Relaxed structures: Pm-3m SrTl(100) on P42/nmc ZrO2(100)

6 cells of SrTl(100) on 5 of ZrO2(100), with [012] along [02-1]; the film is strained by −0.3% and −3.9% in the plane and +2.2% along its normal. The learned potential PET-MAD placed the film on the substrate, for up to three pairs of terminations. DFT then relaxed up to 6 Å on each side of the interface, with the rest of the substrate held and the rest of the film rigid, and the same atoms of each slab alone.

The interface (110 O, 18 Sr, 18 Tl and 55 Zr atoms), relaxed in r2SCAN+rVV10:
201
Lattice="-7.1917 5.2012 0 -3.5958 -10.4024 0 0 0 44.8" pbc="T T F"
O -5.395 -6.974 7.106
O -8.991 -4.224 7.05
O -5.395 -4.224 7.05
O -1.799 -4.224 7.05
O -8.99 -1.773 7.106
O -5.395 -1.773 7.106
O -1.799 -1.773 7.106
O -5.395 0.977 7.05
O -1.799 0.977 7.05
O -5.395 3.429 7.106
Zr -3.596 -8.295 7.39
Zr -7.192 -3.094 7.39
Zr -3.596 -3.094 7.39
Zr -7.192 2.107 7.39
Zr -3.596 2.107 7.39
Zr -8.989 -5.644 8.655
Zr -5.393 -5.644 8.655
Zr -8.989 -0.442 8.655
Zr -5.393 -0.442 8.655
Zr -1.797 -0.442 8.655
O -3.594 -9.653 8.909
O -7.193 -7.013 8.943
O -3.597 -7.013 8.943
O -7.19 -4.452 8.909
O -3.594 -4.452 8.909
O -7.193 -1.812 8.943
O -3.597 -1.812 8.943
O -7.19 0.749 8.909
O -3.594 0.749 8.909
O -7.193 3.389 8.943
O -8.992 -6.217 10.719
O -5.396 -6.217 10.719
O -8.992 -1.016 10.719
O -5.396 -1.016 10.719
O -1.8 -1.016 10.719
O -5.393 -8.805 10.874
Zr -3.593 -7.856 10.877
O -8.989 -3.604 10.874
O -5.393 -3.604 10.874
O -1.797 -3.604 10.874
Zr -7.189 -2.655 10.877
Zr -3.593 -2.655 10.877
O -5.393 1.598 10.874
Zr -7.189 2.546 10.877
Zr -3.593 2.546 10.877
O -3.596 -9.361 12.561
O -7.192 -6.761 12.561
O -3.596 -6.761 12.561
Zr -8.99 -5.201 12.561
Zr -5.394 -5.201 12.561
Zr -1.798 -5.201 12.561
O -7.192 -4.16 12.561
O -3.596 -4.16 12.561
O -7.192 -1.56 12.561
O -3.596 -1.56 12.561
Zr -5.394 0 12.561
Zr -1.798 0 12.561
O -7.192 1.041 12.561
O -3.596 1.041 12.561
O -7.192 3.642 12.561
O -5.394 -8.843 14.359
Zr -3.596 -7.802 14.359
O -8.99 -6.242 14.359
O -5.394 -6.242 14.359
O -8.99 -3.642 14.359
O -5.394 -3.642 14.359
O -1.798 -3.642 14.359
Zr -7.192 -2.601 14.359
Zr -3.596 -2.601 14.359
O -8.99 -1.041 14.359
O -5.394 -1.041 14.359
O -1.798 -1.041 14.359
O -5.394 1.56 14.359
Zr -7.192 2.601 14.359
Zr -3.596 2.601 14.359
O -3.596 -9.361 16.157
O -7.192 -6.761 16.157
O -3.596 -6.761 16.157
Zr -8.99 -5.201 16.157
Zr -5.394 -5.201 16.157
Zr -1.798 -5.201 16.157
O -7.192 -4.16 16.157
O -3.596 -4.16 16.157
O -7.192 -1.56 16.157
O -3.596 -1.56 16.157
Zr -5.394 0 16.157
Zr -1.798 0 16.157
O -7.192 1.041 16.157
O -3.596 1.041 16.157
O -7.192 3.642 16.157
O -5.394 -8.843 17.955
Zr -3.596 -7.802 17.955
O -8.99 -6.242 17.955
O -5.394 -6.242 17.955
O -8.99 -3.642 17.955
O -5.394 -3.642 17.955
O -1.798 -3.642 17.955
Zr -7.192 -2.601 17.955
Zr -3.596 -2.601 17.955
O -8.99 -1.041 17.955
O -5.394 -1.041 17.955
O -1.798 -1.041 17.955
O -5.394 1.56 17.955
Zr -7.192 2.601 17.955
Zr -3.596 2.601 17.955
O -3.596 -9.361 19.753
O -7.192 -6.761 19.753
O -3.596 -6.761 19.753
Zr -8.99 -5.201 19.753
Zr -5.394 -5.201 19.753
Zr -1.798 -5.201 19.753
O -7.192 -4.16 19.753
O -3.596 -4.16 19.753
O -7.192 -1.56 19.753
O -3.596 -1.56 19.753
Zr -5.394 0 19.753
Zr -1.798 0 19.753
O -7.192 1.041 19.753
O -3.596 1.041 19.753
O -7.192 3.642 19.753
O -5.404 -3.574 21.343
Zr -7.139 -7.767 21.515
Zr -3.633 -7.731 21.543
O -1.81 -3.649 21.536
Zr -3.629 -2.658 21.465
Zr -7.171 -2.648 21.501
O -5.405 -1.003 21.532
O -1.797 -1.049 21.518
Zr -7.191 2.542 21.494
O -5.374 -8.884 21.628
O -5.365 -6.251 21.569
O -8.912 -6.219 21.562
O -9.007 -3.625 21.649
O -9.105 -1.021 21.598
O -5.36 1.585 21.597
O -3.611 -1.546 23.235
O -7.219 3.623 23.237
O -7.153 -1.548 23.277
Zr -1.773 -0.097 23.312
O -7.239 1.002 23.344
O -7.123 -6.788 23.358
Zr -8.905 -5.306 23.435
O -7.039 -4.178 23.393
O -3.691 -4.205 23.38
Zr -5.401 -0.105 23.424
O -3.565 -9.462 23.532
O -3.725 -6.811 23.49
Zr -1.843 -5.301 23.478
O -3.567 0.987 23.494
Zr -5.392 -5.466 23.984
Zr -7.07 -2.717 24.95
Zr -3.534 -2.696 24.887
Zr -7.226 2.485 24.944
Zr -3.771 2.461 25.049
Zr -3.299 -8.018 25.091
O -8.828 -1.388 25.141
O -5.356 -1.32 25.13
O -1.812 -1.271 25.061
O -5.554 3.829 25.1
O -8.782 -3.945 25.234
O -1.827 -3.885 25.182
O -5.516 1.293 25.2
O -5.364 -8.643 25.436
O -5.294 -3.8 25.408
O -6.517 -6.156 25.703
Sr -1.648 -0.145 27.128
Sr -8.507 -5.369 27.183
Sr -1.894 -5.382 27.227
Sr -5.45 -0.046 27.255
Sr -5.358 -7.156 27.532
Sr -4.866 -3.581 27.904
Tl -7.307 2.46 28.377
Tl -7.496 -2.441 29.033
Tl -3.208 -8.871 29.345
Tl -4.342 2.373 29.3
Tl -3.282 -0.99 29.678
Tl -4.707 -5.962 30.269
Sr -7.622 -5.052 31.481
Sr -5.916 0.089 31.463
Sr -7.458 3.62 31.527
Sr -5.779 -8.696 31.739
Sr -9.248 -1.645 31.791
Sr -3.934 -3.286 31.875
Tl -4.844 -5.968 33.789
Tl -10.237 -4.234 33.789
Tl -6.642 -2.501 33.789
Tl -3.046 -0.767 33.789
Tl -8.44 0.967 33.789
Tl -4.844 2.7 33.789
Sr -5.742 -8.569 35.779
Sr -7.54 -5.102 35.779
Sr -3.944 -3.368 35.779
Sr -9.338 -1.634 35.779
Sr -5.742 0.1 35.779
Sr -7.54 3.567 35.779
Tl -4.84 -5.973 37.812
Tl -10.234 -4.24 37.812
Tl -6.638 -2.506 37.812
Tl -3.042 -0.772 37.812
Tl -8.436 0.962 37.812
Tl -4.84 2.695 37.812

The strained slab of Pm-3m SrTl(100) alone (18 Sr and 18 Tl atoms), relaxed in r2SCAN+rVV10:
36
Lattice="-7.1917 5.2012 0 -3.5958 -10.4024 0 0 0 24" pbc="T T F"
Sr -5.59 -8.379 6.877
Sr -7.384 -4.906 6.891
Sr -3.784 -3.173 6.883
Sr -9.183 -1.442 6.893
Sr -5.591 0.291 6.889
Sr -7.378 3.761 6.888
Tl -4.687 -5.773 8.789
Tl -10.085 -4.035 8.794
Tl -6.48 -2.305 8.794
Tl -2.886 -0.568 8.792
Tl -8.283 1.165 8.792
Tl -4.68 2.894 8.793
Sr -5.583 -8.373 10.962
Sr -7.385 -4.906 10.966
Sr -3.787 -3.174 10.963
Sr -9.177 -1.44 10.966
Sr -5.585 0.295 10.965
Sr -7.382 3.76 10.963
Tl -4.685 -5.772 13.1
Tl -10.079 -4.039 13.1
Tl -6.483 -2.305 13.1
Tl -2.887 -0.571 13.1
Tl -8.281 1.162 13.1
Tl -4.685 2.896 13.1
Sr -5.583 -8.373 15.09
Sr -7.381 -4.906 15.09
Sr -3.785 -3.172 15.09
Sr -9.179 -1.438 15.09
Sr -5.583 0.295 15.09
Sr -7.381 3.763 15.09
Tl -4.682 -5.778 17.123
Tl -10.076 -4.044 17.123
Tl -6.48 -2.31 17.123
Tl -2.884 -0.576 17.123
Tl -8.278 1.157 17.123
Tl -4.682 2.891 17.123

The interface (110 O, 18 Sr, 18 Tl and 55 Zr atoms), relaxed in r2SCAN+rVV10:
201
Lattice="-7.1917 5.2012 0 -3.5958 -10.4024 0 0 0 44.8" pbc="T T F"
O -5.395 -6.974 7.012
O -8.991 -4.224 6.957
O -5.395 -4.224 6.957
O -1.799 -4.224 6.957
O -8.99 -1.773 7.012
O -5.395 -1.773 7.012
O -1.799 -1.773 7.012
O -5.395 0.977 6.957
O -1.799 0.977 6.957
O -5.395 3.429 7.012
Zr -3.596 -8.295 7.296
Zr -7.192 -3.094 7.296
Zr -3.596 -3.094 7.296
Zr -7.192 2.107 7.296
Zr -3.596 2.107 7.296
Zr -8.989 -5.644 8.562
Zr -5.393 -5.644 8.562
Zr -8.989 -0.442 8.562
Zr -5.393 -0.442 8.562
Zr -1.797 -0.442 8.562
O -3.594 -9.653 8.816
O -7.193 -7.013 8.849
O -3.597 -7.013 8.849
O -7.19 -4.452 8.816
O -3.594 -4.452 8.816
O -7.193 -1.812 8.849
O -3.597 -1.812 8.849
O -7.19 0.749 8.816
O -3.594 0.749 8.816
O -7.193 3.389 8.849
O -8.992 -6.217 10.626
O -5.396 -6.217 10.626
O -8.992 -1.016 10.626
O -5.396 -1.016 10.626
O -1.8 -1.016 10.626
O -5.393 -8.805 10.78
Zr -3.593 -7.856 10.783
O -8.989 -3.604 10.78
O -5.393 -3.604 10.78
O -1.797 -3.604 10.78
Zr -7.189 -2.655 10.783
Zr -3.593 -2.655 10.783
O -5.393 1.598 10.78
Zr -7.189 2.546 10.783
Zr -3.593 2.546 10.783
O -3.596 -9.361 12.468
O -7.192 -6.761 12.468
O -3.596 -6.761 12.468
Zr -8.99 -5.201 12.468
Zr -5.394 -5.201 12.468
Zr -1.798 -5.201 12.468
O -7.192 -4.16 12.468
O -3.596 -4.16 12.468
O -7.192 -1.56 12.468
O -3.596 -1.56 12.468
Zr -5.394 0 12.468
Zr -1.798 0 12.468
O -7.192 1.041 12.468
O -3.596 1.041 12.468
O -7.192 3.642 12.468
O -5.394 -8.843 14.266
Zr -3.596 -7.802 14.266
O -8.99 -6.242 14.266
O -5.394 -6.242 14.266
O -8.99 -3.642 14.266
O -5.394 -3.642 14.266
O -1.798 -3.642 14.266
Zr -7.192 -2.601 14.266
Zr -3.596 -2.601 14.266
O -8.99 -1.041 14.266
O -5.394 -1.041 14.266
O -1.798 -1.041 14.266
O -5.394 1.56 14.266
Zr -7.192 2.601 14.266
Zr -3.596 2.601 14.266
O -3.596 -9.361 16.064
O -7.192 -6.761 16.064
O -3.596 -6.761 16.064
Zr -8.99 -5.201 16.064
Zr -5.394 -5.201 16.064
Zr -1.798 -5.201 16.064
O -7.192 -4.16 16.064
O -3.596 -4.16 16.064
O -7.192 -1.56 16.064
O -3.596 -1.56 16.064
Zr -5.394 0 16.064
Zr -1.798 0 16.064
O -7.192 1.041 16.064
O -3.596 1.041 16.064
O -7.192 3.642 16.064
O -5.394 -8.843 17.861
Zr -3.596 -7.802 17.861
O -8.99 -6.242 17.861
O -5.394 -6.242 17.861
O -8.99 -3.642 17.861
O -5.394 -3.642 17.861
O -1.798 -3.642 17.861
Zr -7.192 -2.601 17.861
Zr -3.596 -2.601 17.861
O -8.99 -1.041 17.861
O -5.394 -1.041 17.861
O -1.798 -1.041 17.861
O -5.394 1.56 17.861
Zr -7.192 2.601 17.861
Zr -3.596 2.601 17.861
O -3.596 -9.361 19.659
O -7.192 -6.761 19.659
O -3.596 -6.761 19.659
Zr -8.99 -5.201 19.659
Zr -5.394 -5.201 19.659
Zr -1.798 -5.201 19.659
O -7.192 -4.16 19.659
O -3.596 -4.16 19.659
O -7.192 -1.56 19.659
O -3.596 -1.56 19.659
Zr -5.394 0 19.659
Zr -1.798 0 19.659
O -7.192 1.041 19.659
O -3.596 1.041 19.659
O -7.192 3.642 19.659
O -5.393 -8.818 21.38
Zr -3.598 -7.844 21.381
O -8.996 -3.626 21.4
O -5.394 -3.617 21.373
O -1.799 -3.621 21.388
Zr -7.197 -2.658 21.379
Zr -3.594 -2.65 21.377
O -5.389 1.574 21.388
Zr -7.188 2.552 21.378
Zr -3.595 2.551 21.371
O -9 -6.228 21.482
O -5.4 -6.225 21.479
O -8.996 -1.032 21.478
O -5.376 -1.035 21.476
O -1.79 -1.02 21.485
O -7.197 -6.895 23.247
O -3.619 -9.541 23.315
O -3.619 -6.899 23.266
O -7.181 -4.325 23.283
O -3.628 -4.333 23.286
O -7.185 -1.706 23.259
O -3.559 -1.705 23.268
O -7.182 0.852 23.26
O -3.572 0.883 23.295
O -7.199 3.49 23.271
Zr -5.383 -0.314 23.443
Zr -8.986 -5.499 23.482
Zr -5.409 -5.506 23.465
Zr -8.999 -0.31 23.465
Zr -1.797 -0.302 23.473
Zr -7.197 2.221 24.849
Zr -3.539 -8.146 24.892
Zr -3.656 -2.971 24.872
Zr -7.22 -2.93 24.884
Zr -3.577 2.284 24.865
O -8.993 -1.601 25.047
O -5.437 -6.796 25.081
O -8.973 -4.09 25.077
O -1.798 -4.075 25.05
O -5.372 -1.601 25.051
O -1.772 -1.57 25.128
O -5.396 1.091 25.079
O -5.37 3.584 25.074
O -5.413 -4.1 25.153
O -1.819 1.08 25.2
Sr -1.736 -0.412 27.194
Tl -5.127 0.05 27.288
Tl -5.502 -5.576 27.414
Tl -2.172 -3.91 27.707
Tl -5.743 3.458 27.657
Tl -3.593 -8.145 27.999
Tl -7.875 -1.522 27.979
Sr -4.862 -2.554 29.327
Sr -8.355 -4.391 29.561
Sr -6.664 -7.791 29.787
Sr -6.795 1.158 29.942
Sr -3.076 -5.906 30.236
Tl -3.942 -8.948 31.455
Tl -3.845 -0.115 31.507
Tl -2.294 -2.942 31.582
Tl -7.401 -1.769 31.626
Tl -5.86 -4.908 31.75
Tl -5.857 3.727 31.783
Sr -6.682 -7.639 33.85
Sr -3.086 -5.905 33.85
Sr -8.48 -4.171 33.85
Sr -4.884 -2.437 33.85
Sr -1.288 -0.704 33.85
Sr -6.682 1.03 33.85
Tl -3.985 -8.503 36.018
Tl -5.782 -5.036 36.018
Tl -2.187 -3.302 36.018
Tl -7.58 -1.568 36.018
Tl -3.985 0.165 36.018
Tl -5.782 3.633 36.018
Sr -6.683 -7.642 37.919
Sr -3.087 -5.908 37.919
Sr -8.481 -4.174 37.919
Sr -4.885 -2.441 37.919
Sr -1.289 -0.707 37.919
Sr -6.683 1.027 37.919

The strained slab of Pm-3m SrTl(100) alone (18 Sr and 18 Tl atoms), relaxed in r2SCAN+rVV10:
36
Lattice="-7.1917 5.2012 0 -3.5958 -10.4024 0 0 0 24" pbc="T T F"
Tl -4.006 -8.183 6.831
Tl -2.259 -3.939 6.877
Tl -4.425 0.262 6.912
Tl -5.62 3.149 6.91
Tl -5.679 -5.533 6.981
Tl -7.841 -1.428 7.011
Sr -1.394 -0.857 8.366
Sr -8.544 -4.375 8.6
Sr -4.988 -2.617 8.629
Sr -6.747 -7.842 9.174
Sr -6.804 0.88 9.233
Sr -3.174 -6.086 9.336
Tl -3.979 -8.955 10.821
Tl -2.383 -3.212 10.829
Tl -3.932 -0.219 10.841
Tl -6.011 3.669 10.839
Tl -6.002 -5.027 10.895
Tl -7.546 -1.957 10.886
Sr -6.774 -7.82 13.081
Sr -3.178 -6.086 13.081
Sr -8.572 -4.352 13.081
Sr -4.976 -2.619 13.081
Sr -1.38 -0.885 13.081
Sr -6.774 0.849 13.081
Tl -4.077 -8.685 15.248
Tl -5.874 -5.217 15.248
Tl -2.279 -3.483 15.248
Tl -7.672 -1.75 15.248
Tl -4.077 -0.016 15.248
Tl -5.874 3.451 15.248
Sr -6.775 -7.823 17.149
Sr -3.179 -6.09 17.149
Sr -8.573 -4.356 17.149
Sr -4.977 -2.622 17.149
Sr -1.381 -0.888 17.149
Sr -6.775 0.845 17.149
